Relaxed surfaces of NiSiAg7Al7Te16 (P2)

Miller indices refer to the conventional cell with roughly a = 8.8 Å, b = 11.9 Å, c = 8.8 Å, beta = 90.1°. A slab's termination, or an adsorbate's site, needn't be the most stable one. Unless it was free, the lattice is the bulk crystal's, which may come from another functional.

A (100) slab (14 Ag, 14 Al, 2 Ni, 2 Si and 32 Te atoms), relaxed in r2SCAN with the first 32 atoms held:
64
Lattice="8.8874 0 0 0 12.1164 0 0 0 30.1834" pbc="T T F"
Te 4.379 1.476 11.571
Te 8.846 7.587 11.644
Te 0.111 1.365 11.66
Al 2.178 2.981 11.669
Ag 2.278 9.14 11.688
Al 6.726 9.143 11.693
Ag 6.752 2.97 11.75
Te 4.587 7.605 11.813
Te 2.356 4.486 13.839
Te 6.797 10.61 13.86
Al 0.031 0.039 13.959
Ag 4.474 0.008 13.959
Ag 0.031 6.022 13.959
Al 4.474 6.066 13.959
Te 6.592 4.486 14.079
Te 2.152 10.61 14.057
Te 4.362 7.605 16.105
Ag 2.197 2.97 16.167
Al 6.77 2.981 16.248
Al 2.223 9.143 16.225
Ag 6.67 9.14 16.23
Te 8.838 1.365 16.258
Te 4.569 1.476 16.346
Te 0.103 7.587 16.274
Te 6.796 4.541 18.352
Al 0.041 6.067 18.411
Ag 4.484 6.07 18.411
Te 2.133 10.761 18.353
Si 4.484 12.033 18.411
Ni 0.041 12.107 18.411
Te 2.173 4.541 18.47
Te 6.835 10.761 18.469
Te 0.054 1.076 6.847
Te 4.338 7.661 6.779
Te 0.132 7.508 7.377
Te 4.728 1.327 7.499
Ag 2.091 2.367 8.016
Al 2.383 8.654 7.994
Ag 6.542 8.676 7.968
Al 7.199 2.075 8.395
Ag 4.476 6.411 9.236
Ni 8.686 0.413 9.293
Te 6.729 4.512 9.357
Al 0 5.986 9.518
Te 2.107 10.823 9.457
Si 4.428 12.034 9.525
Te 2.243 4.595 9.601
Te 6.744 10.833 9.637
Te 4.449 1.528 20.415
Te -0.001 1.501 20.463
Te 0.002 7.644 20.509
Al 2.189 2.946 20.559
Al 6.689 9.104 20.601
Te 4.445 7.686 20.707
Ag 6.711 3.37 20.925
Ag 2.153 9.557 20.917
Al 4.661 5.521 22.149
Al 0.215 11.594 22.076
Ag 8.802 5.483 22.212
Ag 4.348 11.561 22.201
Te 2.415 4.328 22.767
Te 6.855 10.483 22.804
Te 6.576 4.503 23.419
Te 2.119 10.666 23.439

A (100) slab (14 Ag, 14 Al, 2 Ni, 2 Si and 32 Te atoms), relaxed in r2SCAN with the first 32 atoms held:
64
Lattice="8.8874 0 0 0 12.1164 0 0 0 30.2039" pbc="T T F"
Te 2.356 4.486 11.592
Te 6.797 10.61 11.613
Al 0.031 0.039 11.712
Ag 4.474 0.008 11.712
Ag 0.031 6.022 11.712
Al 4.474 6.066 11.712
Te 6.592 4.486 11.831
Te 2.152 10.61 11.81
Ag 2.197 2.97 13.92
Te 4.362 7.605 13.858
Te 8.838 1.365 14.011
Al 6.77 2.981 14.001
Te 0.103 7.587 14.026
Al 2.223 9.143 13.978
Ag 6.67 9.14 13.983
Te 4.569 1.476 14.099
Te 6.796 4.541 16.105
Te 2.133 10.761 16.106
Te 2.173 4.541 16.223
Al 0.041 6.067 16.164
Ag 4.484 6.07 16.164
Te 6.835 10.761 16.222
Si 4.484 12.033 16.164
Ni 0.041 12.107 16.164
Te 4.4 1.476 18.229
Te 0.131 1.365 18.317
Al 2.199 2.981 18.327
Te 8.866 7.587 18.302
Ag 2.299 9.14 18.345
Ag 6.772 2.97 18.408
Al 6.746 9.143 18.35
Te 4.607 7.605 18.47
Te 6.804 4.459 6.618
Si 4.558 0.455 7.08
Te 2.125 4.39 7.237
Te 2.335 11.133 7.234
Te 6.696 10.821 7.389
Al 8.712 5.45 7.907
Ag 4.638 5.501 7.865
Ni 0.075 11.715 7.919
Ag 6.824 3.413 9.17
Ag 2.3 9.344 9.281
Al 2.391 2.977 9.402
Te 0.002 7.603 9.36
Al 6.723 9.154 9.414
Te 0.146 1.477 9.497
Te 4.613 1.61 9.462
Te 4.54 7.636 9.584
Te 2.319 4.582 20.42
Te 6.772 10.647 20.493
Al 4.535 6.01 20.587
Al 0.105 12.057 20.567
Te 6.77 4.6 20.683
Te 2.326 10.637 20.735
Ag 4.6 0.393 20.882
Ag 0.162 6.472 20.916
Ag 2.466 2.492 22.168
Al 6.566 2.478 22.163
Al 2.088 8.509 22.204
Ag 6.844 8.526 22.23
Te 8.845 1.367 22.749
Te 4.354 7.363 22.811
Te 4.637 1.482 23.418
Te 0.154 7.52 23.46

A (001) slab (14 Ag, 14 Al, 2 Ni, 2 Si and 32 Te atoms), relaxed in r2SCAN with the first 32 atoms held:
64
Lattice="8.9048 0 0 0 12.1164 0 0 0 30.1742" pbc="T T F"
Te 2.158 4.529 11.694
Te 6.772 10.751 11.675
Ni 0.02 0.009 11.761
Te 6.788 4.529 11.828
Al 0.02 6.05 11.761
Ag 4.473 6.094 11.761
Te 2.174 10.751 11.847
Al 4.473 12.077 11.761
Te 8.872 1.356 13.854
Te 4.576 1.506 13.882
Al 6.744 2.973 13.948
Te 0.084 7.575 13.893
Al 2.188 9.136 13.914
Ag 6.686 9.146 13.922
Ag 2.207 2.977 14.014
Te 4.358 7.631 14.087
Te 6.629 4.511 16.087
Te 2.095 10.641 16.115
Si 0.03 0.083 16.205
Ag 0.03 6.046 16.205
Al 4.483 6.051 16.205
Ag 4.483 12.109 16.205
Te 2.337 4.511 16.322
Te 6.871 10.641 16.294
Te 4.608 7.631 18.322
Ag 6.759 2.977 18.395
Te 4.39 1.506 18.527
Al 2.222 2.973 18.461
Te 8.881 7.575 18.516
Ag 2.28 9.146 18.487
Al 6.777 9.136 18.495
Te 0.094 1.356 18.555
Te 6.597 4.396 6.705
Te 1.901 10.614 6.991
Te 2.371 4.341 7.369
Te 6.819 10.597 7.411
Si 0.006 12.066 7.674
Ag 8.75 5.462 7.944
Al 4.684 5.42 7.97
Ag 4.236 11.57 7.969
Ag 6.7 3.339 9.251
Te 4.567 7.614 9.395
Ag 2.303 9.341 9.431
Al 2.189 2.953 9.574
Te 0.032 7.603 9.641
Al 6.777 9.101 9.591
Te 4.423 1.579 9.692
Te 8.875 1.46 9.767
Te 2.257 4.631 20.49
Te 6.711 10.763 20.538
Al 8.903 5.982 20.652
Al 4.397 12.087 20.705
Te 6.733 4.527 20.751
Te 2.086 10.773 20.751
Ni 8.606 0.361 20.87
Ag 4.49 6.423 20.908
Al 7.154 2.105 21.769
Ag 2.462 2.526 22.22
Al 2.382 8.627 22.187
Ag 6.625 8.598 22.239
Te 0.169 7.412 22.835
Te 4.86 1.332 22.854
Te 0.226 1.299 23.133
Te 4.36 7.636 23.375

A (11-1) slab (14 Ag, 14 Al, 2 Ni, 2 Si and 32 Te atoms), relaxed in r2SCAN with the first 24 atoms held:
64
Lattice="12.5954 0 0 6.31 13.6487 0 0 0 24.8354" pbc="T T F"
Te 4.86 3.27 10.7
Te 11.128 3.305 10.672
Te 8.053 10.192 10.665
Te 14.182 10.216 10.86
Al 12.593 1.217 11.316
Al 6.288 1.169 11.41
Al 9.54 8.108 11.415
Al 15.651 8.112 11.407
Te 14.145 6.05 11.994
Te 7.88 6.124 11.972
Te 17.32 12.881 11.957
Te 11.157 12.66 12.058
Ag 3.143 3.921 12.778
Ag 9.44 3.964 12.8
Ag 6.298 10.749 12.78
Ni 12.595 10.764 12.788
Te 1.426 1.848 13.442
Te 11.009 8.873 13.45
Te 7.753 1.844 13.487
Te 4.542 8.7 13.543
Ag 9.456 13.423 14.106
Ag 6.347 6.659 14.232
Ag 12.534 6.687 14.178
Ag 15.734 13.374 14.201
Te 13.587 4.594 7.599
Te 7.129 4.739 7.551
Te 17.053 12.071 7.623
Te 10.344 11.463 7.676
Ag 9.223 6.15 8.213
Ag 12.436 12.934 8.207
Ag 3.002 6.102 8.315
Ag 9.006 3.304 8.93
Ag 12.27 10.043 8.963
Ag 2.676 3.049 9.074
Ag 5.837 10.273 9.054
Te 1.583 0.422 9.25
Te 7.95 0.697 9.447
Te 11.151 7.469 9.409
Te 4.82 7.605 9.504
Ni 18.223 13.069 9.679
Al 12.656 5.326 9.9
Al 6.324 5.397 9.919
Al 15.834 12.235 9.856
Si 9.529 12.214 9.962
Te 14.335 11.129 14.591
Te 4.844 4.437 14.912
Te 11.069 4.476 14.984
Te 7.933 11.225 14.978
Al 11.868 11.534 15.214
Si 15.633 9.149 15.518
Al 6.248 2.246 15.601
Al 12.558 2.327 15.585
Al 9.485 9.09 15.619
Al 5.71 11.76 16.088
Al 2.702 4.886 16.188
Te 4.839 0.195 16.299
Al 8.91 4.859 16.31
Te 14.195 7.239 16.42
Te 10.974 0.42 16.471
Te 7.895 7.209 16.508
Te 11.213 10.008 17.223
Te 17.081 9.904 17.407
Te 1.529 3.087 17.514
Te 7.778 2.992 17.572

A (111) slab (14 Ag, 14 Al, 2 Ni, 2 Si and 32 Te atoms), relaxed in r2SCAN with the first 24 atoms held:
64
Lattice="12.5666 0 0 -6.2956 13.6554 0 0 0 24.9712" pbc="T T F"
Te -1.518 11.289 10.534
Te 7.758 4.533 10.746
Te 1.422 4.598 10.742
Te 4.575 11.36 10.723
Al 0.012 2.465 11.42
Al 6.296 2.464 11.42
Al 3.148 9.264 11.406
Si -3.136 9.373 11.462
Te 1.612 0.437 11.983
Te 7.854 0.439 12.018
Te -1.612 7.345 11.982
Te 4.834 7.366 12.183
Ag 3.184 5.237 12.799
Ag -0.048 11.945 12.788
Ag 6.343 11.936 12.805
Ag 9.407 5.185 12.897
Te 4.833 3.101 13.501
Te 1.721 9.91 13.514
Te -1.397 3.135 13.556
Te 7.814 9.715 13.564
Ag 3.16 1.008 14.212
Ag 9.443 1.051 14.234
Ag 0.012 7.84 14.214
Ni 6.296 7.855 14.222
Te -0.928 5.89 7.52
Te -4.029 12.726 7.553
Te 5.44 6.013 7.663
Te 2.009 12.388 7.735
Ag 0.211 0.537 8.242
Ag 3.368 7.492 8.245
Ag -2.955 7.361 8.255
Ag -0.25 13.536 8.495
Ag 9.818 4.457 8.947
Ag 3.543 4.612 9.026
Ni 0.406 11.022 9.041
Ag 6.691 11.35 9.003
Te 4.633 1.935 9.429
Te 10.852 1.839 9.471
Te 1.417 8.776 9.452
Te 7.797 8.739 9.567
Al -0.1 6.614 9.865
Al 2.997 13.337 9.936
Al -3.137 13.412 9.894
Al 6.232 6.592 10.068
Te 7.658 5.858 14.947
Te -1.678 12.44 14.95
Te 1.643 5.718 15.017
Te 4.688 12.533 14.958
Al 6.253 3.662 15.637
Al -3.167 10.322 15.649
Al 3.233 10.379 15.629
Al 0.086 3.648 15.7
Te 4.884 8.395 16.201
Al -2.706 6.144 16.252
Al 0.489 12.95 16.254
Al -5.762 13.019 16.321
Te 1.631 1.671 16.522
Te 7.784 1.659 16.475
Te -1.57 8.431 16.489
Si 3.308 6.458 16.9
Te -1.617 4.262 17.549
Te 4.736 4.5 17.588
Te -4.71 11.088 17.578
Te 1.652 11.104 17.553
